Relaxed surfaces of Fe5SiAl4 (P4/mmm)

Miller indices refer to the conventional cell with roughly a = 2.8 Å, c = 14.2 Å. A slab's termination, or an adsorbate's site, needn't be the most stable one. Unless it was free, the lattice is the bulk crystal's, which may come from another functional.

A (001) slab (4 Al, 5 Fe and 1 Si atoms, net moment 2.1 μB), relaxed in r2SCAN with the first 4 atoms held:
10
Lattice="2.7256 0 0 0 2.7256 0 0 0 28.6118" pbc="T T F"
Al 1.363 1.363 12.383
Fe 0 0 13.86
Si 1.363 1.363 15.195
Fe 0 0 16.529
Fe 0 0 7.104
Al 1.363 1.363 8.859
Fe 0 0 10.632
Al 1.363 1.363 18.004
Fe 0 0 19.734
Al 1.363 1.363 21.448
